Relaxed surfaces of OsIr2 (Cmcm)

Miller indices refer to the conventional cell with roughly a = 8.1 Å, b = 4.7 Å, c = 4.4 Å. A slab's termination, or an adsorbate's site, needn't be the most stable one. Unless it was free, the lattice is the bulk crystal's, which may come from another functional.

A (001) slab (16 Ir and 8 Os atoms), relaxed in r2SCAN:
24
Lattice="4.7363 0 0 -2.3711 4.1 0 0 0 29.6801" pbc="T T F"
Ir 1.577 0.025 7.227
Ir -0.768 1.378 7.227
Os 1.563 2.71 7.289
Ir 3.153 0.004 9.387
Os 0.777 1.346 9.359
Ir -1.575 2.732 9.387
Ir 1.569 0.013 11.56
Ir -0.774 1.364 11.56
Os 1.567 2.716 11.556
Os 0.791 1.371 13.748
Ir 3.142 2.732 13.742
Ir 0.792 4.087 13.742
Ir 1.573 0.013 15.938
Ir -0.777 1.368 15.938
Os 1.574 2.729 15.932
Os 0.799 1.384 18.125
Ir 3.139 2.736 18.121
Ir 0.797 4.087 18.121
Ir 3.941 1.369 20.293
Os 1.588 2.754 20.322
Ir -0.788 4.096 20.293
Os 0.802 1.39 22.391
Ir 3.133 2.722 22.453
Ir 0.788 4.075 22.453

A (310) slab (20 Ir and 10 Os atoms), relaxed in r2SCAN:
30
Lattice="4.3714 0 0 0 8.2 0 0 0 24.665" pbc="T T F"
Ir 1.093 1.366 7.332
Ir 1.093 4.153 7.345
Os 1.093 6.807 7.393
Ir 3.279 2.75 7.927
Ir 3.279 8.198 7.938
Os 3.279 5.497 7.981
Ir 1.093 0.031 9.589
Os 1.093 2.731 9.554
Ir 1.093 5.457 9.631
Os 3.279 1.392 10.313
Ir 3.279 4.058 10.337
Ir 3.279 6.855 10.353
Ir 1.093 1.378 11.924
Ir 1.093 4.109 11.963
Os 1.093 6.84 11.959
Ir 3.279 0.006 12.702
Ir 3.279 2.738 12.741
Os 3.279 5.476 12.706
Ir 1.093 0.058 14.328
Ir 1.093 5.461 14.312
Os 1.093 2.724 14.352
Ir 3.279 6.858 15.034
Os 3.279 1.385 15.111
Ir 3.279 4.084 15.076
Ir 1.093 1.365 16.738
Ir 1.093 4.118 16.727
Os 1.093 6.819 16.684
Ir 3.279 2.75 17.333
Os 3.279 5.509 17.272
Ir 3.279 8.162 17.32

A (010) slab (20 Ir and 10 Os atoms), relaxed in r2SCAN:
30
Lattice="4.3714 0 0 0 8.2052 0 0 0 24.6434" pbc="T T F"
Ir 3.279 2.755 7.333
Ir 3.279 5.451 7.333
Os 3.279 0 7.377
Ir 1.093 1.358 7.928
Os 1.093 4.103 7.95
Ir 1.093 6.847 7.928
Ir 3.279 1.38 9.586
Os 3.279 4.103 9.568
Ir 3.279 6.825 9.586
Os 1.093 0 10.312
Ir 1.093 2.752 10.33
Ir 1.093 5.454 10.33
Os 3.279 0 11.913
Ir 3.279 2.741 11.95
Ir 3.279 5.464 11.95
Ir 1.093 1.362 12.693
Os 1.093 4.103 12.73
Ir 1.093 6.843 12.693
Ir 3.279 1.351 14.313
Os 3.279 4.103 14.331
Ir 3.279 6.854 14.313
Os 1.093 0 15.075
Ir 1.093 2.722 15.057
Ir 1.093 5.483 15.057
Os 3.279 0 16.693
Ir 3.279 2.745 16.715
Ir 3.279 5.461 16.715
Ir 1.093 1.348 17.31
Os 1.093 4.103 17.266
Ir 1.093 6.857 17.31

A (021) slab (20 Ir and 10 Os atoms), relaxed in r2SCAN:
30
Lattice="6.4453 0 0 1.2225 6.3283 0 0 0 23.0613" pbc="T T F"
Ir 4.537 1.959 7.279
Ir 2.784 4.083 7.279
Os 7.479 6.173 7.333
Ir 6.631 3.701 7.545
Ir 4.892 5.809 7.545
Os 1.937 1.599 7.595
Os 4.543 3.749 9.231
Ir 6.281 1.631 9.267
Ir 2.793 5.858 9.267
Ir 3.631 1.22 9.628
Ir 1.886 3.334 9.628
Os 6.584 5.434 9.602
Ir 6.27 3.426 11.342
Ir 4.553 5.506 11.342
Os 1.594 1.316 11.364
Ir 5.389 0.877 11.72
Os 3.62 2.987 11.698
Ir 1.883 5.125 11.72
Ir 3.328 0.97 13.433
Ir 1.583 3.084 13.433
Os 6.297 5.197 13.46
Os 0.671 0.554 13.83
Ir 5.378 2.672 13.794
Ir 3.644 4.774 13.794
Ir 5.028 0.602 15.516
Os 3.277 2.705 15.466
Ir 1.545 4.823 15.516
Os 5.402 4.459 15.729
Ir 2.43 0.22 15.782
Ir 0.677 2.344 15.782
